Relaxed structures from a DFT study of these cases:
- MoCl5 adsorbed on a full inhibitor layer of (dimethylamino)trimethylsilane (bound by SiMe3(NMe2) + H* → SiC3H9* + C2H7N; 2.0 per nm²) on β-Si3N4(0001) with 6.0 OH and 6.0 NH per nm²
- the reaction O-H* + MoCl5 → O-MoCl4* + HCl at a full inhibitor layer of (dimethylamino)trimethylsilane (bound by SiMe3(NMe2) + H* → SiC3H9* + C2H7N; 2.0 per nm²) on β-Si3N4(0001) with 6.0 OH and 6.0 NH per nm²
- the reaction O-[C3H9Si]* + MoCl5 → O-MoCl4* + [C3H9Si]Cl at a full inhibitor layer of (dimethylamino)trimethylsilane (bound by SiMe3(NMe2) + H* → SiC3H9* + C2H7N; 2.0 per nm²) on β-Si3N4(0001) with 6.0 OH and 6.0 NH per nm²
- MoCl5 adsorbed on a full inhibitor layer of (dimethylamino)trimethylsilane (bound by SiMe3(NMe2) + H* → SiC3H9* + C2H7N; 2.0 per nm²), less one molecule per cell, on β-Si3N4(0001) with 6.0 OH and 6.0 NH per nm²
- the reaction O-H* + MoCl5 → O-MoCl4* + HCl at a full inhibitor layer of (dimethylamino)trimethylsilane (bound by SiMe3(NMe2) + H* → SiC3H9* + C2H7N; 2.0 per nm²), less one molecule per cell, on β-Si3N4(0001) with 6.0 OH and 6.0 NH per nm²
- the reaction O-[C3H9Si]* + MoCl5 → O-MoCl4* + [C3H9Si]Cl at a full inhibitor layer of (dimethylamino)trimethylsilane (bound by SiMe3(NMe2) + H* → SiC3H9* + C2H7N; 2.0 per nm²), less one molecule per cell, on β-Si3N4(0001) with 6.0 OH and 6.0 NH per nm²

They can include metastable forms and reference structures, such as a clean host or a free molecule. Learned potentials proposed many of the starting structures, and made any amorphous part.

A slab (C9Cl5H60MoN60O9Si48, net moment 1 μB), relaxed in r2SCAN+rVV10 with the first 60 atoms held:
192
Lattice="13.1581 0 0 -6.5791 11.3953 0 0 0 27.5" pbc="T T F"
H 10.907 0.976 6
H 6.859 1.361 6
H 1.971 1.461 6
H 4.328 4.775 6
H 0.28 5.159 6
H 8.55 5.26 6
H -2.251 8.573 6
H 6.859 8.958 6
H 1.971 9.058 6
H 4.546 1.866 6.36
H -0.657 2.727 6.36
H 9.269 3.005 6.359
H -2.033 5.664 6.36
H 5.922 6.525 6.36
H 2.689 6.803 6.359
H 4.546 9.463 6.36
H -0.657 10.323 6.36
H -3.89 10.602 6.359
N 8.772 0 7.197
Si 10.487 0.212 7.197
Si 7.731 1.379 7.197
Si 1.52 2.207 7.197
N -0.203 2.392 7.197
N 4.609 2.426 7.197
N 8.752 2.779 7.197
N 2.193 3.798 7.197
Si 3.908 4.011 7.197
Si 1.152 5.177 7.197
Si 8.099 6.006 7.197
N -1.97 6.225 7.197
N 6.376 6.191 7.197
N 2.173 6.577 7.197
N -4.386 7.597 7.197
Si -2.672 7.809 7.197
Si 7.731 8.975 7.197
Si 1.52 9.804 7.197
N -0.203 9.989 7.197
N 4.609 10.023 7.197
N -4.406 10.375 7.197
N 4.386 0 8.649
N 10.985 1.02 8.649
N 1.97 1.372 8.649
N 6.783 1.406 8.649
Si 5.059 1.591 8.649
Si -1.152 2.42 8.649
Si 9.251 3.586 8.649
N -2.193 3.799 8.649
N 4.406 4.818 8.649
N 0.203 5.205 8.649
N 8.549 5.171 8.649
Si -1.52 5.389 8.649
Si 5.427 6.218 8.649
Si 2.672 7.384 8.649
N 4.386 7.597 8.649
N -2.173 8.617 8.649
N 1.97 8.969 8.649
N 6.782 9.003 8.649
Si 5.059 9.188 8.649
Si -1.152 10.017 8.649
Si -3.908 11.183 8.649
N 8.77 0.001 10.114
Si 10.489 0.2 10.104
Si 7.739 1.391 10.1
Si 1.512 2.21 10.095
N -0.215 2.389 10.099
N 4.62 2.412 10.103
N 8.767 2.789 10.095
N 2.195 3.799 10.115
Si 3.913 3.999 10.103
Si 1.158 5.183 10.103
Si 8.088 6.007 10.097
N -1.957 6.214 10.104
N 6.36 6.19 10.095
N 2.181 6.586 10.096
N 8.767 7.598 10.113
Si -2.672 7.8 10.104
Si 7.737 8.987 10.1
Si 1.508 9.806 10.096
N -0.219 9.991 10.098
N 4.614 10.007 10.102
N -4.398 10.389 10.094
N 1.988 1.388 11.532
N 6.798 1.427 11.549
N 8.561 5.18 11.53
N -2.209 8.624 11.545
N 1.977 8.978 11.533
N 6.794 9.025 11.547
N 10.979 0.999 11.558
Si 5.08 1.588 11.572
Si -1.156 2.399 11.566
Si 9.258 3.604 11.556
N 4.404 4.801 11.554
N 0.222 5.195 11.557
Si -1.5 5.391 11.578
Si 5.427 6.2 11.567
Si 2.665 7.396 11.559
Si 5.076 9.177 11.568
Si -1.165 9.998 11.564
Si -3.907 11.197 11.556
N 4.388 0.002 11.664
N -2.183 3.793 11.658
N 4.384 7.589 11.666
N -0.132 2.364 12.927
N 6.464 6.203 12.908
N -1.972 6.295 12.942
N -0.142 9.974 12.92
Si 10.47 0.221 13.02
Si 7.726 1.34 13.015
Si 1.552 2.205 12.999
N 4.592 2.455 12.991
N 8.757 2.721 12.951
Si 3.913 4.035 13.027
Si 1.14 5.132 13.021
Si 8.149 6.01 13.004
N 2.159 6.52 12.96
Si -2.672 7.837 13.025
Si 7.724 8.939 13.015
Si 1.535 9.802 12.999
N 4.574 10.039 12.983
N -4.416 10.331 12.957
N 2.194 11.38 13.133
N 2.211 3.786 13.156
N -4.375 7.598 13.15
H 4.108 1.828 13.634
H 9.529 2.659 13.612
H 2.929 6.455 13.622
H 4.086 9.41 13.621
H -3.643 10.249 13.615
H -0.629 2.513 13.795
H -1.924 5.765 13.804
H 6.022 6.534 13.756
H -0.614 10.197 13.787
H 1.862 0.423 14.221
H 6.027 1.973 14.214
H 8.422 4.203 14.165
H 1.822 8.025 14.225
H 6.02 9.582 14.197
O 10.92 1.091 14.313
O 2.069 1.371 14.31
O 6.775 1.364 14.342
O 4.387 4.943 14.283
O 8.618 5.146 14.306
O 0.148 5.152 14.332
O -2.22 8.737 14.299
O 2.063 8.965 14.306
O 6.754 8.957 14.33
H 0.467 4.65 15.092
H -1.626 3.49 15.931
Si 4.527 5.064 15.936
Si 10.817 1.095 15.98
H 6.983 5.475 16.027
H 6.101 7.003 15.963
Si -2.302 8.725 15.968
H 0.084 0.536 16.134
H 9.789 3.337 16.107
H -3.649 6.649 16.122
H 3.197 7.12 16.124
H -4.606 9.657 16.064
H -3.394 10.954 16.131
H 8.371 0.722 16.197
H 3.844 2.676 16.204
H 2.109 5.732 16.194
H -1.919 6.298 16.236
H -0.387 10.291 16.223
H 2.663 10.587 16.231
H 0.157 8.612 16.265
H 5.589 2.899 16.405
C 10.746 2.907 16.417
C 6.081 5.986 16.367
H 5.647 10.522 16.438
C 3.086 6.101 16.51
C -2.701 7.002 16.535
C -3.627 9.937 16.464
C 9.277 0.233 16.56
C 12.322 0.202 16.617
C 4.609 3.334 16.625
C -0.64 9.288 16.583
Cl 1.151 3.059 16.807
H 10.835 3.077 17.492
H 6.14 6.077 17.456
H 3.061 6.183 17.6
H -2.769 6.959 17.625
H -3.72 9.979 17.552
H 9.249 0.239 17.654
H 12.448 0.337 17.695
H 4.49 3.32 17.711
H -0.629 9.324 17.675
Cl -0.052 5.474 18.515
Mo 0.97 3.452 19.02
Cl 2.015 1.416 19.379
Cl -0.86 2.746 20.084
Cl 2.619 4.519 20.084

A slab (C9Cl5H60MoN60O9Si48, net moment 1 μB), relaxed in r2SCAN+rVV10 with the first 60 atoms held:
192
Lattice="13.1581 0 0 -6.5791 11.3953 0 0 0 27.5" pbc="T T F"
H 10.907 0.976 6
H 6.859 1.361 6
H 1.971 1.461 6
H 4.328 4.775 6
H 0.28 5.159 6
H 8.55 5.26 6
H -2.251 8.573 6
H 6.859 8.958 6
H 1.971 9.058 6
H 4.546 1.866 6.36
H -0.657 2.727 6.36
H 9.269 3.005 6.359
H -2.033 5.664 6.36
H 5.922 6.525 6.36
H 2.689 6.803 6.359
H 4.546 9.463 6.36
H -0.657 10.323 6.36
H -3.89 10.602 6.359
N 8.772 0 7.197
Si 10.487 0.212 7.197
Si 7.731 1.379 7.197
Si 1.52 2.207 7.197
N -0.203 2.392 7.197
N 4.609 2.426 7.197
N 8.752 2.779 7.197
N 2.193 3.798 7.197
Si 3.908 4.011 7.197
Si 1.152 5.177 7.197
Si 8.099 6.006 7.197
N -1.97 6.225 7.197
N 6.376 6.191 7.197
N 2.173 6.577 7.197
N -4.386 7.597 7.197
Si -2.672 7.809 7.197
Si 7.731 8.975 7.197
Si 1.52 9.804 7.197
N -0.203 9.989 7.197
N 4.609 10.023 7.197
N -4.406 10.375 7.197
N 4.386 0 8.649
N 10.985 1.02 8.649
N 1.97 1.372 8.649
N 6.783 1.406 8.649
Si 5.059 1.591 8.649
Si -1.152 2.42 8.649
Si 9.251 3.586 8.649
N -2.193 3.799 8.649
N 4.406 4.818 8.649
N 0.203 5.205 8.649
N 8.549 5.171 8.649
Si -1.52 5.389 8.649
Si 5.427 6.218 8.649
Si 2.672 7.384 8.649
N 4.386 7.597 8.649
N -2.173 8.617 8.649
N 1.97 8.969 8.649
N 6.782 9.003 8.649
Si 5.059 9.188 8.649
Si -1.152 10.017 8.649
Si -3.908 11.183 8.649
N 8.77 0.001 10.12
Si 10.49 0.2 10.101
Si 7.738 1.391 10.099
Si 1.508 2.209 10.095
N -0.219 2.391 10.097
N 4.618 2.411 10.104
N 8.765 2.789 10.096
N 2.191 3.799 10.117
Si 3.911 3.998 10.102
Si 1.16 5.189 10.097
Si 8.087 6.008 10.095
N -1.962 6.21 10.103
N 6.36 6.19 10.099
N 2.186 6.588 10.096
N 8.77 7.598 10.115
Si -2.668 7.797 10.101
Si 7.738 8.987 10.097
Si 1.508 9.806 10.095
N -0.219 9.989 10.099
N 4.615 10.007 10.103
N -4.393 10.386 10.096
N 1.975 1.382 11.537
N 0.22 5.227 11.546
N 8.555 5.18 11.535
N 1.973 8.979 11.537
N 6.797 9.026 11.547
N 10.981 1.001 11.555
N 6.799 1.428 11.551
Si 5.079 1.586 11.57
Si -1.157 2.401 11.564
Si 9.25 3.601 11.554
N 4.4 4.8 11.557
Si -1.5 5.383 11.567
Si 5.422 6.198 11.567
Si 2.67 7.399 11.555
N -2.177 8.598 11.556
Si 5.078 9.182 11.567
Si -1.159 9.997 11.565
Si -3.909 11.198 11.555
N -2.19 3.795 11.664
N 4.388 7.593 11.667
N -2.191 11.392 11.666
N -0.133 2.399 12.92
N 6.444 6.184 12.925
N -0.138 9.992 12.925
Si 10.485 0.232 13.024
Si 7.728 1.343 13.017
Si 1.545 2.213 13.001
N 4.582 2.449 12.989
N 8.755 2.727 12.959
Si 3.905 4.03 13.027
Si 1.147 5.138 13.012
Si 8.124 6.009 13
N -1.998 6.246 12.984
N 2.172 6.527 12.961
Si -2.68 7.824 13.021
Si 7.725 8.935 13.013
Si 1.542 9.812 12.999
N 4.579 10.045 12.986
N -4.405 10.322 12.959
N -4.379 7.587 13.138
N 2.204 3.791 13.152
N 2.204 11.388 13.157
H 4.095 1.823 13.631
H 9.534 2.644 13.609
H -2.488 5.618 13.622
H 2.953 6.435 13.608
H 4.089 9.417 13.623
H -3.622 10.233 13.604
H -0.575 2.749 13.76
H 5.992 6.484 13.779
H -0.589 10.336 13.763
H 1.865 0.414 14.181
H 6.012 1.955 14.205
H 8.451 4.222 14.198
H -0.558 5.777 14.194
H 1.868 8.007 14.17
H 6.008 9.555 14.192
O 10.955 1.127 14.292
O 2.057 1.362 14.307
O 6.765 1.351 14.336
O 4.369 4.926 14.297
O 0.174 5.147 14.321
O 8.652 5.169 14.308
O -2.229 8.705 14.304
O 6.759 8.949 14.327
O 2.055 8.957 14.305
Si 11.078 1.161 15.95
H 0.217 2.104 16.034
H -0.982 3.401 15.988
Si 4.343 4.932 15.965
Si -2.218 8.729 15.969
H -0.819 10.808 15.982
H 3.489 2.614 16.145
H 1.897 5.384 16.111
H 6.779 5.37 16.146
H -0.002 7.589 16.056
H -2.539 11.179 16.074
H 8.6 1.113 16.221
H 2.839 6.885 16.189
H 5.872 6.884 16.156
H 4.341 10.077 16.187
H 6.021 10.626 16.237
H 5.256 2.643 16.306
H -4.185 7.275 16.32
H -4.681 8.96 16.264
C -0.772 2.406 16.391
H 9.232 2.75 16.38
H -1.318 6.463 16.394
C -1.767 10.481 16.417
C 2.809 5.837 16.507
C 5.866 5.847 16.51
C 9.428 1.701 16.625
C 4.333 3.17 16.565
C -0.965 7.485 16.562
C -3.899 8.286 16.622
C 5.002 10.869 16.552
Cl 1.714 9.684 17.237
H -0.712 2.507 17.478
H -1.686 10.601 17.501
H 2.739 5.841 17.598
H 5.92 5.884 17.602
H -0.794 7.59 17.637
H 4.985 10.826 17.644
H 9.405 1.617 17.715
H 4.24 3.136 17.654
H -3.898 8.322 17.715
Cl 4.131 8.244 19.035
Mo 2.069 9.232 19.348
Cl 1.354 7.241 20.127
Cl 0.078 10.121 20.099
Cl 3.126 10.821 20.547

A slab (C9H60N60O9Si48), relaxed in r2SCAN+rVV10 with the first 60 atoms held:
186
Lattice="13.1581 0 0 -6.5791 11.3953 0 0 0 25" pbc="T T F"
H 10.907 0.976 6
H 6.859 1.361 6
H 1.971 1.461 6
H 4.328 4.775 6
H 0.28 5.159 6
H 8.55 5.26 6
H -2.251 8.573 6
H 6.859 8.958 6
H 1.971 9.058 6
H 4.546 1.866 6.36
H -0.657 2.727 6.36
H 9.269 3.005 6.359
H -2.033 5.664 6.36
H 5.922 6.525 6.36
H 2.689 6.803 6.359
H 4.546 9.463 6.36
H -0.657 10.323 6.36
H -3.89 10.602 6.359
N 8.772 0 7.197
Si 10.487 0.212 7.197
Si 7.731 1.379 7.197
Si 1.52 2.207 7.197
N -0.203 2.392 7.197
N 4.609 2.426 7.197
N 8.752 2.779 7.197
N 2.193 3.798 7.197
Si 3.908 4.011 7.197
Si 1.152 5.177 7.197
Si 8.099 6.006 7.197
N -1.97 6.225 7.197
N 6.376 6.191 7.197
N 2.173 6.577 7.197
N -4.386 7.597 7.197
Si -2.672 7.809 7.197
Si 7.731 8.975 7.197
Si 1.52 9.804 7.197
N -0.203 9.989 7.197
N 4.609 10.023 7.197
N -4.406 10.375 7.197
N 4.386 0 8.649
N 10.985 1.02 8.649
N 1.97 1.372 8.649
N 6.783 1.406 8.649
Si 5.059 1.591 8.649
Si -1.152 2.42 8.649
Si 9.251 3.586 8.649
N -2.193 3.799 8.649
N 4.406 4.818 8.649
N 0.203 5.205 8.649
N 8.549 5.171 8.649
Si -1.52 5.389 8.649
Si 5.427 6.218 8.649
Si 2.672 7.384 8.649
N 4.386 7.597 8.649
N -2.173 8.617 8.649
N 1.97 8.969 8.649
N 6.782 9.003 8.649
Si 5.059 9.188 8.649
Si -1.152 10.017 8.649
Si -3.908 11.183 8.649
N 8.77 0.002 10.118
Si 10.49 0.2 10.102
Si 7.737 1.391 10.099
Si 1.508 2.209 10.096
N -0.219 2.391 10.098
N 4.616 2.41 10.104
N 8.765 2.789 10.095
N 2.19 3.799 10.12
Si 3.911 3.998 10.102
Si 1.158 5.189 10.099
Si 8.088 6.008 10.095
N -1.962 6.21 10.103
N 6.36 6.189 10.098
N 2.186 6.587 10.095
N -4.388 7.599 10.119
Si -2.668 7.798 10.102
Si 7.738 8.988 10.098
Si 1.508 9.806 10.095
N -0.219 9.989 10.099
N 4.617 10.007 10.103
N -4.393 10.387 10.096
N 1.972 1.382 11.539
N 0.219 5.229 11.55
N 8.555 5.181 11.536
N 1.976 8.978 11.535
N 6.798 9.025 11.549
N 10.984 0.999 11.557
N 6.798 1.431 11.551
Si 5.077 1.585 11.569
Si -1.157 2.4 11.565
Si 9.251 3.601 11.553
N 4.403 4.799 11.556
Si -1.501 5.385 11.569
Si 5.423 6.198 11.565
Si 2.67 7.398 11.554
N -2.177 8.598 11.557
Si 5.078 9.18 11.567
Si -1.156 9.997 11.567
Si -3.91 11.196 11.558
N -2.19 3.795 11.664
N 4.389 7.592 11.664
N -2.191 11.391 11.667
N -0.136 2.399 12.925
N 6.446 6.191 12.922
N -0.133 9.989 12.924
Si 10.482 0.227 13.024
Si 7.728 1.341 13.017
Si 1.543 2.213 13.003
N 4.58 2.447 12.989
N 8.759 2.725 12.958
Si 3.903 4.03 13.024
Si 1.146 5.14 13.016
Si 8.124 6.009 13.001
N -1.999 6.246 12.989
N 2.176 6.524 12.959
Si -2.676 7.829 13.026
Si 7.723 8.935 13.017
Si 1.546 9.808 13.001
N 4.58 10.041 12.987
N -4.409 10.322 12.961
N 2.203 11.387 13.146
N 2.203 3.791 13.157
N -4.376 7.588 13.157
H 4.087 1.822 13.628
H 9.545 2.636 13.599
H -2.492 5.621 13.628
H 2.956 6.438 13.608
H 4.078 9.414 13.618
H -3.633 10.241 13.615
H -0.584 2.752 13.761
H 5.996 6.512 13.77
H -0.585 10.296 13.775
H 1.856 0.418 14.194
H 6.008 1.967 14.178
H 8.454 4.205 14.161
H -0.581 5.755 14.175
H 1.878 8.01 14.177
H 5.999 9.553 14.17
O 10.944 1.113 14.299
O 2.057 1.365 14.31
O 6.763 1.369 14.334
O 4.373 4.923 14.295
O 0.173 5.155 14.327
O 8.642 5.153 14.3
O -2.206 8.725 14.293
O 6.746 8.945 14.325
O 2.075 8.958 14.301
Si 10.957 1.183 15.961
H -1.275 3.494 15.973
H 10.117 3.53 15.994
Si 4.363 4.914 15.96
Si -2.221 8.74 15.96
H 3.462 2.61 16.121
H 6.811 5.289 16.122
H 1.934 5.424 16.144
H 0.235 9.07 16.147
H -4.641 9.316 16.109
H -0.605 10.62 16.134
H 0.237 0.818 16.156
H -3.172 6.459 16.162
H 5.94 6.822 16.171
H 2.904 6.905 16.197
H -3.63 10.769 16.182
H 8.518 0.848 16.258
H 5.228 2.61 16.296
H -1.406 6.421 16.305
H 2.793 10.706 16.305
H 5.952 10.68 16.305
C 10.994 2.999 16.377
C 5.915 5.78 16.507
C 2.861 5.86 16.523
C -0.658 9.59 16.501
C -3.706 9.725 16.501
C 12.502 0.345 16.571
C 9.426 0.358 16.618
C 4.311 3.149 16.551
C -2.304 6.985 16.571
H 11.008 3.148 17.46
H 4.207 3.111 17.638
H 5.982 5.791 17.598
H 2.803 5.871 17.615
H -0.608 9.636 17.592
H -3.781 9.734 17.592
H 9.413 0.382 17.711
H 12.567 0.408 17.661
H -2.389 6.959 17.661

A slab (C9H60N60O9Si48), relaxed in r2SCAN+rVV10 with the first 60 atoms held:
186
Lattice="13.1581 0 0 -6.5791 11.3953 0 0 0 25" pbc="T T F"
H 10.907 0.976 6
H 6.859 1.361 6
H 1.971 1.461 6
H 4.328 4.775 6
H 0.28 5.159 6
H 8.55 5.26 6
H -2.251 8.573 6
H 6.859 8.958 6
H 1.971 9.058 6
H 4.546 1.866 6.36
H -0.657 2.727 6.36
H 9.269 3.005 6.359
H -2.033 5.664 6.36
H 5.922 6.525 6.36
H 2.689 6.803 6.359
H 4.546 9.463 6.36
H -0.657 10.323 6.36
H -3.89 10.602 6.359
N 8.772 0 7.197
Si 10.487 0.212 7.197
Si 7.731 1.379 7.197
Si 1.52 2.207 7.197
N -0.203 2.392 7.197
N 4.609 2.426 7.197
N 8.752 2.779 7.197
N 2.193 3.798 7.197
Si 3.908 4.011 7.197
Si 1.152 5.177 7.197
Si 8.099 6.006 7.197
N -1.97 6.225 7.197
N 6.376 6.191 7.197
N 2.173 6.577 7.197
N -4.386 7.597 7.197
Si -2.672 7.809 7.197
Si 7.731 8.975 7.197
Si 1.52 9.804 7.197
N -0.203 9.989 7.197
N 4.609 10.023 7.197
N -4.406 10.375 7.197
N 4.386 0 8.649
N 10.985 1.02 8.649
N 1.97 1.372 8.649
N 6.783 1.406 8.649
Si 5.059 1.591 8.649
Si -1.152 2.42 8.649
Si 9.251 3.586 8.649
N -2.193 3.799 8.649
N 4.406 4.818 8.649
N 0.203 5.205 8.649
N 8.549 5.171 8.649
Si -1.52 5.389 8.649
Si 5.427 6.218 8.649
Si 2.672 7.384 8.649
N 4.386 7.597 8.649
N -2.173 8.617 8.649
N 1.97 8.969 8.649
N 6.782 9.003 8.649
Si 5.059 9.188 8.649
Si -1.152 10.017 8.649
Si -3.908 11.183 8.649
N 8.77 0.002 10.119
Si 10.49 0.2 10.102
Si 7.737 1.391 10.099
Si 1.508 2.209 10.096
N -0.219 2.391 10.098
N 4.616 2.41 10.104
N 8.765 2.789 10.095
N 2.191 3.799 10.12
Si 3.911 3.998 10.102
Si 1.158 5.189 10.098
Si 8.088 6.008 10.095
N -1.962 6.21 10.103
N 6.36 6.189 10.098
N 2.186 6.587 10.095
N -4.388 7.599 10.119
Si -2.668 7.798 10.102
Si 7.737 8.988 10.099
Si 1.508 9.806 10.095
N -0.219 9.989 10.099
N 4.616 10.007 10.103
N -4.393 10.387 10.096
N 1.973 1.382 11.539
N 0.219 5.228 11.549
N 8.556 5.181 11.535
N 1.975 8.978 11.536
N 6.797 9.025 11.549
N 10.984 0.999 11.557
N 6.798 1.431 11.552
Si 5.078 1.585 11.57
Si -1.156 2.4 11.565
Si 9.251 3.601 11.553
N 4.402 4.799 11.556
Si -1.501 5.385 11.568
Si 5.423 6.198 11.565
Si 2.67 7.398 11.555
N -2.177 8.598 11.557
Si 5.078 9.18 11.567
Si -1.157 9.998 11.567
Si -3.91 11.197 11.558
N -2.189 3.795 11.664
N 4.388 7.591 11.664
N -2.192 11.392 11.667
N -0.136 2.398 12.925
N 6.446 6.19 12.922
N -0.134 9.99 12.924
Si 10.482 0.227 13.024
Si 7.728 1.342 13.017
Si 1.544 2.213 13.003
N 4.581 2.448 12.99
N 8.761 2.726 12.958
Si 3.904 4.03 13.024
Si 1.146 5.139 13.016
Si 8.125 6.01 13.001
N -1.999 6.246 12.989
N 2.174 6.524 12.959
Si -2.676 7.829 13.025
Si 7.723 8.935 13.017
Si 1.545 9.809 13.001
N 4.578 10.04 12.987
N -4.409 10.322 12.961
N 2.203 11.387 13.147
N 2.204 3.791 13.156
N -4.376 7.589 13.156
H 4.089 1.822 13.629
H 9.546 2.637 13.6
H -2.493 5.62 13.627
H 2.954 6.439 13.608
H 4.075 9.413 13.617
H -3.633 10.242 13.615
H -0.584 2.749 13.762
H 5.997 6.51 13.77
H -0.586 10.298 13.775
H 1.853 0.419 14.196
H 6.013 1.971 14.183
H 8.461 4.206 14.161
H -0.582 5.751 14.175
H 1.872 8.01 14.178
H 5.995 9.55 14.168
O 10.944 1.112 14.299
O 2.06 1.366 14.309
O 6.767 1.373 14.337
O 4.373 4.925 14.294
O 0.172 5.15 14.327
O 8.646 5.155 14.299
O -2.207 8.723 14.295
O 6.745 8.944 14.324
O 2.07 8.958 14.301
Si 10.955 1.169 15.963
H -1.47 3.547 15.951
Si 4.356 4.929 15.959
Si -2.202 8.723 15.961
H 3.399 2.65 16.14
H 9.927 3.437 16.056
H 6.812 5.246 16.137
H 1.938 5.5 16.129
H -2.972 6.372 16.141
H 0.228 9.222 16.117
H -0.72 10.711 16.125
H 0.255 1.001 16.176
H 5.978 6.8 16.158
H 2.947 6.956 16.175
H -4.653 9.098 16.17
H -3.77 10.631 16.211
H 8.547 0.658 16.252
H 5.164 2.606 16.303
H -1.207 6.472 16.297
H 2.928 10.581 16.305
H 6.1 10.793 16.255
C 10.862 2.981 16.392
C 5.924 5.764 16.507
C 2.875 5.916 16.508
C -3.747 9.587 16.537
C -0.695 9.677 16.486
C 9.487 0.234 16.616
C 12.557 0.441 16.561
C 4.263 3.17 16.562
C -2.15 6.961 16.559
H 10.917 3.126 17.474
H 5.982 5.789 17.599
H 2.814 5.936 17.599
H -2.241 6.922 17.648
H -3.793 9.596 17.63
H -0.631 9.721 17.576
H 9.468 0.259 17.709
H 12.606 0.467 17.653
H 4.166 3.141 17.651

A slab (C9Cl5H60MoN60O9Si48, net moment 1 μB), relaxed in r2SCAN+rVV10 with the first 60 atoms held:
192
Lattice="13.1581 0 0 -6.5791 11.3953 0 0 0 27.5" pbc="T T F"
H 10.907 0.976 6
H 6.859 1.361 6
H 1.971 1.461 6
H 4.328 4.775 6
H 0.28 5.159 6
H 8.55 5.26 6
H -2.251 8.573 6
H 6.859 8.958 6
H 1.971 9.058 6
H 4.546 1.866 6.36
H -0.657 2.727 6.36
H 9.269 3.005 6.359
H -2.033 5.664 6.36
H 5.922 6.525 6.36
H 2.689 6.803 6.359
H 4.546 9.463 6.36
H -0.657 10.323 6.36
H -3.89 10.602 6.359
N 8.772 0 7.197
Si 10.487 0.212 7.197
Si 7.731 1.379 7.197
Si 1.52 2.207 7.197
N -0.203 2.392 7.197
N 4.609 2.426 7.197
N 8.752 2.779 7.197
N 2.193 3.798 7.197
Si 3.908 4.011 7.197
Si 1.152 5.177 7.197
Si 8.099 6.006 7.197
N -1.97 6.225 7.197
N 6.376 6.191 7.197
N 2.173 6.577 7.197
N -4.386 7.597 7.197
Si -2.672 7.809 7.197
Si 7.731 8.975 7.197
Si 1.52 9.804 7.197
N -0.203 9.989 7.197
N 4.609 10.023 7.197
N -4.406 10.375 7.197
N 4.386 0 8.649
N 10.985 1.02 8.649
N 1.97 1.372 8.649
N 6.783 1.406 8.649
Si 5.059 1.591 8.649
Si -1.152 2.42 8.649
Si 9.251 3.586 8.649
N -2.193 3.799 8.649
N 4.406 4.818 8.649
N 0.203 5.205 8.649
N 8.549 5.171 8.649
Si -1.52 5.389 8.649
Si 5.427 6.218 8.649
Si 2.672 7.384 8.649
N 4.386 7.597 8.649
N -2.173 8.617 8.649
N 1.97 8.969 8.649
N 6.782 9.003 8.649
Si 5.059 9.188 8.649
Si -1.152 10.017 8.649
Si -3.908 11.183 8.649
N 8.779 0.003 10.111
Si 10.5 0.209 10.113
Si 7.75 1.394 10.09
Si 1.512 2.205 10.087
N -0.213 2.4 10.094
N 4.621 2.409 10.098
N 8.774 2.793 10.097
N 2.2 3.796 10.107
Si 3.92 3.996 10.118
Si 1.158 5.168 10.086
Si 8.084 6.009 10.096
N -1.949 6.223 10.108
N 6.351 6.187 10.103
N 2.183 6.582 10.106
N 8.768 7.596 10.105
Si -2.674 7.804 10.116
Si 7.736 8.979 10.091
Si 1.508 9.818 10.088
N -0.216 9.973 10.107
N 4.611 10.009 10.102
N -4.4 10.377 10.084
N 1.986 1.362 11.511
N 6.804 1.406 11.527
Si 5.087 1.531 11.531
N 0.223 5.183 11.533
N 8.55 5.189 11.533
Si 2.683 7.435 11.515
N 1.975 8.991 11.544
N 6.783 8.998 11.526
Si -3.913 11.169 11.548
N 10.992 1.025 11.566
Si -1.151 2.425 11.562
Si 9.259 3.623 11.553
N 4.399 4.796 11.602
Si -1.503 5.419 11.589
Si 5.423 6.199 11.579
N -2.211 8.609 11.579
Si 5.077 9.2 11.573
Si -1.156 9.965 11.58
N -2.19 11.351 11.645
N -2.18 3.819 11.672
N 4.374 7.595 11.678
N 4.589 2.347 12.934
N -0.095 2.434 12.906
N 8.741 2.758 12.94
N 6.421 6.185 12.934
N -4.461 10.319 12.939
Si 7.727 1.379 12.995
Si 1.585 2.192 12.966
Si 1.123 4.993 12.977
Si 8.108 6.005 13.008
N -1.933 6.332 12.976
N 2.039 6.578 13.006
Si 7.698 8.915 12.995
N -0.128 9.925 12.955
Si 1.562 9.873 12.984
N 4.591 10.095 12.961
N 8.788 0.04 13.104
Si 10.497 0.276 13.06
N 2.277 3.767 13.072
Si 3.99 3.932 13.064
N 8.764 7.581 13.125
Si -2.697 7.853 13.082
H 1.345 7.218 13.416
H 4.15 1.72 13.604
H 9.48 2.726 13.637
H -3.728 10.292 13.644
H 2.786 6.592 13.737
H 4.285 9.465 13.698
H -0.521 2.782 13.756
H -1.928 5.775 13.824
H 5.985 6.524 13.787
H -0.595 10.162 13.825
H 6.025 1.969 14.205
H 8.306 4.224 14.222
H 1.791 0.489 14.345
O 2.104 1.404 14.295
O 6.788 1.379 14.316
O 0.198 4.971 14.289
O 8.534 5.161 14.328
O 6.74 8.815 14.305
O 2.165 9.052 14.277
O 10.897 1.142 14.365
O -2.343 8.738 14.42
H 6.072 9.495 14.44
H -2.043 4.007 14.482
O 4.506 4.49 14.484
H 0.309 5.681 14.954
Cl 4.014 7.164 15.318
C 10.984 3.726 15.525
H -5.153 10.003 15.562
H 4.052 1.586 15.774
Si 11.114 1.891 15.849
H 10.011 4.1 15.844
H 0.431 2.047 15.973
H 8.748 6.829 16.046
Cl 0.527 7.35 16.002
Si -2.926 8.832 16.016
H 1.979 3.871 16.131
Si 4.425 4.055 16.112
H -1.413 4.255 16.103
Mo 2.484 8.805 16.112
H -3.862 11.126 16.09
C -4.274 10.118 16.185
H 5.726 1.89 16.292
C 4.693 2.222 16.387
H -2.739 6.397 16.402
Cl 4.418 10.063 16.364
H -0.093 0.436 16.452
C -0.348 1.494 16.5
H 6.746 4.792 16.455
Cl 1.186 10.636 16.52
C -3.508 7.158 16.559
H 8.8 1.827 16.728
C 2.712 4.383 16.763
H 2.439 5.435 16.818
C 5.808 4.922 17.004
H -1.409 10.521 17.003
C 9.798 1.655 17.138
H 5.65 5.99 17.145
H -4.617 10.033 17.222
C -1.721 9.507 17.253
H 4.394 2.042 17.425
H -0.841 8.908 17.46
H -0.303 1.793 17.551
H -3.717 7.192 17.632
H 9.796 0.707 17.667
H 2.622 3.96 17.769
H 9.987 2.455 17.863
H 5.94 4.464 17.988
H -2.304 9.578 18.178
Cl 2.637 8.047 18.259
